Relaxed structures: Al0.4375Ga0.5625N/Al0.875Ga0.125N on GaN(0001)

Each layer is strained to the substrate's lattice, and an alloy is one quasirandom cell.

A superlattice of the two layers (Al32Ga16N48), relaxed in r2SCAN:
96
Lattice="6.364 0 0 -3.182 5.5114 0 0 0 30.0145" pbc="T T T"
N 0.033 1.855 0.645
N 3.145 1.858 0.634
N -1.594 4.593 0.661
N 1.592 4.554 0.701
Al 1.594 0.919 1.227
Ga 4.766 0.927 1.245
Al -0.008 3.672 1.23
Al 3.187 3.667 1.236
N 1.629 0.938 3.135
N 3.184 3.63 3.137
N -0.003 3.675 3.123
N 4.735 0.939 3.204
Ga 0.008 1.839 3.758
Al 3.173 1.843 3.769
Ga -1.595 4.593 3.756
Ga 1.593 4.583 3.765
N 0.004 1.84 5.711
N 3.175 1.879 5.682
N -1.626 4.575 5.72
N 1.622 4.57 5.736
Ga 1.594 0.918 6.325
Ga 4.767 0.924 6.311
Ga -0.006 3.676 6.332
Al 3.185 3.671 6.311
N 3.223 3.695 8.214
N 1.559 0.898 8.294
N 4.808 0.941 8.277
N -0.036 3.656 8.302
Al 0.005 1.839 8.864
Ga 3.181 1.847 8.857
Al -1.595 4.592 8.863
Ga 1.601 4.588 8.855
N 0.037 1.856 10.767
N 3.149 1.862 10.812
N -1.596 4.593 10.779
N 1.599 4.554 10.817
Al -0.004 3.673 11.349
Al 1.591 0.917 11.358
Ga 4.778 0.924 11.377
Al 3.19 3.676 11.378
N -0.001 3.673 13.246
N 1.627 0.938 13.264
N 4.741 0.94 13.334
N 3.186 3.634 13.279
Ga 0.01 1.84 13.897
Al 3.175 1.839 13.895
Ga -1.589 4.596 13.89
Ga 1.591 4.585 13.898
N 3.177 1.837 15.807
N 0.006 1.838 15.863
N -1.589 4.595 15.855
N 1.59 4.589 15.868
Al 1.597 0.92 16.405
Al 4.768 0.924 16.392
Al -0.004 3.673 16.408
Al 3.186 3.667 16.396
N 1.594 0.917 18.308
N 4.77 0.96 18.293
N -0.038 3.655 18.297
N 3.221 3.651 18.289
Al 0.003 1.837 18.869
Al 3.179 1.838 18.874
Al -1.591 4.593 18.879
Ga 1.593 4.59 18.875
N 0.035 1.857 20.768
N 3.147 1.858 20.771
N -1.592 4.592 20.788
N 1.592 4.553 20.828
Al 1.591 0.918 21.354
Ga 4.773 0.926 21.371
Al -0.006 3.67 21.365
Al 3.188 3.671 21.367
N 1.59 0.918 23.256
N 4.773 0.92 23.326
N -0.003 3.671 23.265
N 3.184 3.671 23.266
Al 0.007 1.838 23.84
Al 3.174 1.838 23.839
Al -1.591 4.594 23.826
Al 1.59 4.585 23.837
N 0.005 1.837 25.733
N 3.175 1.836 25.732
N -1.591 4.595 25.722
N 1.59 4.588 25.735
Al 1.59 0.915 26.297
Al 4.773 0.92 26.284
Al -0.005 3.673 26.29
Al 3.186 3.673 26.287
N 1.589 0.914 28.197
N 4.772 0.959 28.181
N -0.039 3.654 28.182
N 3.22 3.655 28.177
Al 0.001 1.836 28.759
Al 3.178 1.838 28.753
Al -1.593 4.593 28.768
Ga 1.591 4.591 28.764
